Relaxed structures: Pnma Sb2S3(101) on Pm-3m PbTiO3(100)

1 cell of Sb2S3(101) on 4 of PbTiO3(100), with [010] along [010]; the film is strained by +2.4% and −1.9% in the plane and −0.5% along its normal. The learned potential PET-MAD placed the film on the substrate, for up to three pairs of terminations. DFT then relaxed up to 6 Å on each side of the interface, with the rest of the substrate held and the rest of the film rigid, and the same atoms of each slab alone.

The interface (60 O, 20 Pb, 36 S, 24 Sb and 20 Ti atoms), relaxed in r2SCAN+rVV10:
160
Lattice="3.9296 0 0 0 15.7183 0 0 0 57.6" pbc="T T F"
Pb 0.438 0.048 7.102
O 1.829 1.958 7.087
Pb 0.438 3.977 7.102
O 1.829 5.888 7.087
Pb 0.438 7.907 7.102
O 1.829 9.817 7.087
Pb 0.438 11.836 7.102
O 1.829 13.747 7.087
O 3.89 1.934 9.008
Ti 2.093 1.986 8.961
O 1.842 3.921 8.97
Ti 2.093 5.916 8.961
O 3.89 5.864 9.008
O 1.842 7.851 8.97
Ti 2.093 9.846 8.961
O 3.89 9.793 9.008
O 1.842 11.78 8.97
O 3.89 13.723 9.008
Ti 2.093 13.775 8.961
O 1.842 15.71 8.97
Pb 0.21 0.032 11.016
O 1.879 1.951 10.984
Pb 0.21 3.962 11.016
O 1.879 5.88 10.984
Pb 0.21 7.891 11.016
O 1.879 9.81 10.984
Pb 0.21 11.821 11.016
O 1.879 13.739 10.984
O 1.965 0 12.944
O 0 1.965 12.944
Ti 1.965 1.965 12.944
O 1.965 3.93 12.944
O 0 5.894 12.944
Ti 1.965 5.894 12.944
O 1.965 7.859 12.944
O 0 9.824 12.944
Ti 1.965 9.824 12.944
O 1.965 11.789 12.944
O 0 13.754 12.944
Ti 1.965 13.754 12.944
Pb 0 0 14.909
O 1.965 1.965 14.909
Pb 0 3.93 14.909
O 1.965 5.894 14.909
Pb 0 7.859 14.909
O 1.965 9.824 14.909
Pb 0 11.789 14.909
O 1.965 13.754 14.909
O 1.965 0 16.874
O 0 1.965 16.874
Ti 1.965 1.965 16.874
O 1.965 3.93 16.874
O 0 5.894 16.874
Ti 1.965 5.894 16.874
O 1.965 7.859 16.874
O 0 9.824 16.874
Ti 1.965 9.824 16.874
O 1.965 11.789 16.874
O 0 13.754 16.874
Ti 1.965 13.754 16.874
Pb 0 0 18.839
O 1.965 1.965 18.839
Pb 0 3.93 18.839
O 1.965 5.894 18.839
Pb 0 7.859 18.839
O 1.965 9.824 18.839
Pb 0 11.789 18.839
O 1.965 13.754 18.839
Ti 2.004 2.035 20.798
O 3.874 1.958 20.761
O 1.909 3.94 20.797
Ti 2.037 5.924 20.765
O 3.897 5.901 20.797
O 1.92 7.824 20.773
O 3.927 9.733 20.836
Ti 2.016 9.868 20.787
O 1.973 11.714 20.805
O 0.014 13.668 20.773
Ti 1.95 13.851 20.781
O 1.941 15.695 20.768
O 1.825 1.967 22.735
Pb 0.121 7.95 22.701
Pb 0.007 12.03 22.739
O 2.031 13.66 22.72
O 1.925 5.984 22.822
Pb 3.909 0.127 22.91
Pb 0.072 3.942 22.909
O 1.996 9.608 22.852
O 3.78 1.98 24.518
Ti 2.053 5.869 24.646
O 2.036 11.738 24.598
O 0.09 13.725 24.568
O 1.961 15.694 24.591
Ti 1.965 2.044 24.691
O 1.862 3.914 24.695
Ti 2.061 10.006 24.713
Ti 1.901 13.866 24.671
O 3.858 5.831 24.8
O 0.066 9.555 24.933
O 1.861 7.687 25.243
Sb 0.357 8.296 26.648
S 1.055 1.786 27.022
S 2.54 13.611 27.109
S 2.079 9.968 27.256
Sb 2.651 0.455 28.237
S 2.414 6.025 28.703
Sb 0.912 12.511 28.681
Sb 0.521 4.202 29.305
S 0.814 14.828 29.773
S 2.474 2.393 30.105
S 0.417 8.716 30.077
S 2.608 12.071 30.674
Sb 2.371 7.265 30.871
S 0.516 4.922 31.61
Sb 2.463 14.32 31.783
Sb 2.606 2.746 32.624
S 0.641 1.117 32.734
Sb 0.641 10.987 33.045
S 0.638 13.506 33.358
S 0.639 7.984 33.739
S 2.603 10.929 34.686
S 2.607 5.391 35.059
Sb 2.604 7.902 35.383
S 2.599 2.072 35.686
Sb 0.639 0.445 35.798
Sb 0.645 4.676 36.744
S 2.601 13.998 36.827
Sb 0.641 11.989 37.288
S 0.638 6.969 37.624
S 2.607 10.351 38.096
S 0.638 0.851 38.303
S 2.605 4.239 38.768
Sb 2.602 14.931 39.11
S 0.639 12.919 39.57
Sb 2.598 6.53 39.657
Sb 2.606 10.76 40.598
S 0.641 9.131 40.707
Sb 0.641 3.283 41.019
S 0.638 5.802 41.332
S 0.639 0.28 41.712
S 2.603 3.224 42.659
S 2.607 13.405 43.033
Sb 2.604 0.198 43.357
S 2.599 10.086 43.659
Sb 0.639 8.459 43.771
Sb 0.642 12.69 44.734
S 2.602 6.259 44.826
Sb 0.632 4.279 45.312
S 0.641 15.01 45.556
S 2.604 2.616 46.146
S 0.637 8.863 46.282
S 2.609 12.273 46.675
Sb 2.598 7.242 47.069
S 0.638 5.253 47.565
Sb 2.606 14.522 47.635
Sb 2.602 3.003 48.595
S 0.639 1.448 48.949
Sb 0.644 11.265 49.026
S 0.642 13.753 49.292
S 2.608 10.938 50.568

The strained slab of Pnma Sb2S3(101) alone (36 S and 24 Sb atoms), relaxed in r2SCAN+rVV10:
60
Lattice="3.9296 0 0 0 15.7183 0 0 0 38.4" pbc="T T F"
S 0.679 0.301 6.798
S 2.646 13.226 8.098
Sb 2.643 15.711 8.351
S 2.643 9.814 8.454
Sb 0.678 8.252 8.794
S 2.645 5.992 9.846
Sb 0.687 12.452 9.756
Sb 0.683 3.994 10.338
S 0.68 14.704 10.721
S 2.647 2.365 11.132
S 0.678 8.637 11.25
S 2.643 11.959 11.813
Sb 2.635 6.975 12.095
S 0.679 4.99 12.574
Sb 2.637 14.267 12.669
Sb 2.647 2.778 13.637
S 0.682 1.149 13.746
Sb 0.682 11.019 14.057
S 0.679 13.538 14.371
S 0.68 8.016 14.751
S 2.644 10.961 15.698
S 2.648 5.424 16.072
Sb 2.645 7.934 16.396
S 2.64 2.104 16.698
Sb 0.68 0.477 16.81
Sb 0.686 4.708 17.756
S 2.642 14.03 17.84
Sb 0.682 12.021 18.3
S 0.679 7.001 18.637
S 2.648 10.383 19.108
S 0.679 0.883 19.316
S 2.646 4.272 19.781
Sb 2.643 14.963 20.122
S 0.68 12.951 20.582
Sb 2.639 6.562 20.67
Sb 2.647 10.792 21.61
S 0.682 9.163 21.72
Sb 0.682 3.315 22.031
S 0.679 5.834 22.344
S 0.68 0.312 22.724
S 2.644 3.256 23.672
S 2.648 13.437 24.045
Sb 2.645 0.23 24.369
S 2.64 10.118 24.672
Sb 0.68 8.491 24.784
Sb 0.683 12.722 25.746
S 2.643 6.291 25.838
Sb 0.673 4.311 26.325
S 0.682 15.042 26.568
S 2.644 2.648 27.158
S 0.678 8.895 27.294
S 2.65 12.306 27.687
Sb 2.639 7.274 28.082
S 0.679 5.285 28.578
Sb 2.647 14.554 28.648
Sb 2.643 3.035 29.607
S 0.68 1.48 29.962
Sb 0.685 11.297 30.039
S 0.683 13.785 30.304
S 2.649 10.971 31.58

The interface (60 O, 20 Pb, 36 S, 24 Sb and 20 Ti atoms), relaxed in r2SCAN+rVV10:
160
Lattice="3.9296 0 0 0 15.7183 0 0 0 57.6" pbc="T T F"
O 2.028 0.051 6.66
O 0.057 2.022 6.655
O 2.028 3.98 6.66
O 0.057 5.951 6.655
O 2.028 7.91 6.66
O 0.057 9.881 6.655
O 2.028 11.839 6.66
O 0.057 13.81 6.655
Ti 1.885 1.895 6.799
Ti 1.885 5.824 6.799
Ti 1.885 9.754 6.799
Ti 1.885 13.684 6.799
Pb 3.807 3.829 8.491
Pb 3.807 7.758 8.491
Pb 3.807 11.688 8.491
Pb 3.807 15.617 8.491
O 2.018 2.011 8.624
O 2.018 5.941 8.624
O 2.018 9.871 8.624
O 2.018 13.8 8.624
O 2.021 0.035 10.624
Ti 1.895 1.903 10.644
O 0.043 2.012 10.622
O 2.021 3.965 10.624
Ti 1.895 5.833 10.644
O 0.043 5.941 10.622
O 2.021 7.894 10.624
Ti 1.895 9.762 10.644
O 0.043 9.871 10.622
O 2.021 11.824 10.624
Ti 1.895 13.692 10.644
O 0.043 13.801 10.622
Pb 0 0 12.565
O 1.965 1.965 12.565
Pb 0 3.93 12.565
O 1.965 5.894 12.565
Pb 0 7.859 12.565
O 1.965 9.824 12.565
Pb 0 11.789 12.565
O 1.965 13.754 12.565
O 1.965 0 14.529
O 0 1.965 14.529
Ti 1.965 1.965 14.529
O 1.965 3.93 14.529
O 0 5.894 14.529
Ti 1.965 5.894 14.529
O 1.965 7.859 14.529
O 0 9.824 14.529
Ti 1.965 9.824 14.529
O 1.965 11.789 14.529
O 0 13.754 14.529
Ti 1.965 13.754 14.529
Pb 0 0 16.494
O 1.965 1.965 16.494
Pb 0 3.93 16.494
O 1.965 5.894 16.494
Pb 0 7.859 16.494
O 1.965 9.824 16.494
Pb 0 11.789 16.494
O 1.965 13.754 16.494
O 1.965 0 18.459
O 0 1.965 18.459
Ti 1.965 1.965 18.459
O 1.965 3.93 18.459
O 0 5.894 18.459
Ti 1.965 5.894 18.459
O 1.965 7.859 18.459
O 0 9.824 18.459
Ti 1.965 9.824 18.459
O 1.965 11.789 18.459
O 0 13.754 18.459
Ti 1.965 13.754 18.459
Pb 0.117 0.183 20.386
O 1.922 1.901 20.432
Pb 0.124 4.09 20.396
O 1.924 5.812 20.418
Pb 0.102 8.009 20.388
O 1.911 9.768 20.414
Pb 0.108 11.943 20.364
O 1.913 13.689 20.412
O 1.876 3.886 22.441
O 3.916 5.775 22.427
Ti 2.028 6.016 22.447
O 1.905 7.827 22.363
O 3.893 9.72 22.428
Ti 2.004 9.92 22.43
O 1.865 11.757 22.404
O 3.894 13.673 22.391
Ti 2.027 13.861 22.418
O 1.855 15.688 22.42
O 3.908 1.841 22.461
Ti 2.041 2.07 22.482
Pb 0.159 12.156 24.229
Pb 0.253 0.304 24.28
Pb 0.204 4.325 24.306
O 1.949 5.796 24.317
Pb 0.059 8.26 24.337
O 1.91 9.678 24.303
O 1.905 13.659 24.302
O 1.931 1.835 24.363
S 3.785 10.28 26.827
S 1.825 7.166 27.508
S 1.765 3.715 27.664
Sb 3.725 2.13 27.912
Sb 1.817 9.585 28.247
Sb 3.878 6.246 29.116
S 1.785 15.503 29.063
Sb 3.746 13.548 29.639
S 3.783 8.44 30.224
S 3.745 2.461 30.394
S 1.789 11.925 30.515
S 1.802 5.704 31.186
Sb 1.786 0.82 31.289
S 3.749 14.581 31.857
Sb 1.799 7.988 32.113
Sb 1.805 12.222 33.031
S 3.77 10.593 33.14
Sb 3.771 4.744 33.452
S 3.767 7.263 33.765
S 3.769 1.741 34.145
S 1.803 4.686 35.092
S 1.807 14.867 35.466
Sb 1.804 1.66 35.79
S 1.799 11.548 36.092
Sb 3.769 9.921 36.204
S 1.801 7.755 37.234
Sb 3.775 14.152 37.15
Sb 3.77 5.747 37.694
S 3.767 0.727 38.031
S 1.807 4.108 38.502
S 3.767 10.327 38.71
S 1.804 13.715 39.175
Sb 1.802 8.689 39.517
S 3.768 6.676 39.976
Sb 1.797 0.287 40.064
Sb 1.805 4.517 41.005
S 3.77 2.889 41.114
Sb 3.771 12.758 41.425
S 3.767 15.277 41.738
S 3.769 9.755 42.118
S 1.803 12.7 43.066
S 1.807 7.163 43.439
Sb 1.804 9.673 43.763
S 1.799 3.843 44.066
Sb 3.769 2.216 44.178
Sb 3.771 6.448 45.14
S 1.802 0.017 45.232
Sb 3.761 13.754 45.719
S 3.771 8.767 45.962
S 1.803 12.092 46.552
S 3.767 2.621 46.688
S 1.808 6.031 47.081
Sb 1.798 1 47.476
Sb 1.805 8.28 48.042
S 3.768 14.728 47.972
Sb 1.801 12.479 49.001
Sb 3.773 5.023 49.433
S 3.768 10.924 49.355
S 3.772 7.511 49.698
S 1.808 4.696 50.974
